KSe8 (I4/mmm)

KSe8 was derived from NaO8 (Cm; itself a constructed crystal) by replacing Na by K, then replacing O by Se.

We optimised the atoms and lattice with plane-wave r2SCAN in our DFT code, keeping the symmetry. For comparison we relaxed it with the hybrid HSE06 (our DFT code) and PBEsol (our DFT code).

Computing times, on virtual CPUs of a shared AMD EPYC server
Method | k-points | One run
r2SCAN (our DFT code) | 7×7×7 | 1.7 min on 1 CPU
PBEsol (our DFT code) | 7×7×7 | 64 s on 1 CPU
mBEEF (VASP) | 7×7×7 | not given
r2SCAN+D4 (our DFT code) | 7×7×7 | 1.8 min on 2 CPUs
HISS (our DFT code) | 7×7×7 | 87 s on 16 CPUs
HSE06 (our DFT code) | 7×7×7 | 82 s on 16 CPUs
One run is the wall time to compute the 9-atom cell from scratch, at fixed geometry with those k-points, plus any analysis of its bands, orbitals and charges, which differs between methods.

An atom moved by 2.2 Å as the cell relaxed, so its bonds may not be those that it was built with. The cell's proportions changed by 49% as it relaxed. HSE06 tends to make a metal's bands too wide and its moments too large, so a GGA is often nearer to measurement. The density of states is a broadened average over interpolated bands, and can be 20% or more from the value at the Fermi level itself.

The crystal is tetragonal (I4/mmm). Its primitive cell in extended XYZ format, in Å:
9
Lattice="5.478 -5.3706 -0.6539 5.478 5.3706 -0.6539 -4.8414 0 5.9867" pbc="T T T"
Se 7.981 0 1.448
Se 4.553 0 0.782
Se 2.377 0 1.041
Se -0.798 0 2.496
Se -0.543 -2.151 4.632
Se -0.543 2.151 4.632
Se 2.758 3.219 4.238
Se 2.758 -3.219 4.238
K 3.847 0 4.108

At 0 K, r2SCAN finds it unstable, with imaginary vibration at the zone centre (down to 102i cm⁻¹).

Property | Method and value
Formation energy (eV/atom) | r2SCAN gives −0.125, HSE06 gives −0.051, PBEsol gives −0.071
Volume per atom (Å³) | r2SCAN gives 35.36, HSE06 gives 36.67, PBEsol gives 32.95
Density of states at E_F (states/eV per atom) | r2SCAN gives 0.50, HSE06 gives 0.46, PBEsol gives 0.48
Highest phonon at Γ (cm⁻¹) | r2SCAN gives 371, HSE06 gives 385, PBEsol gives 344

It has no band gap in r2SCAN, and the states at the Fermi level are mainly Se p. It has none in HISS or HSE06 either.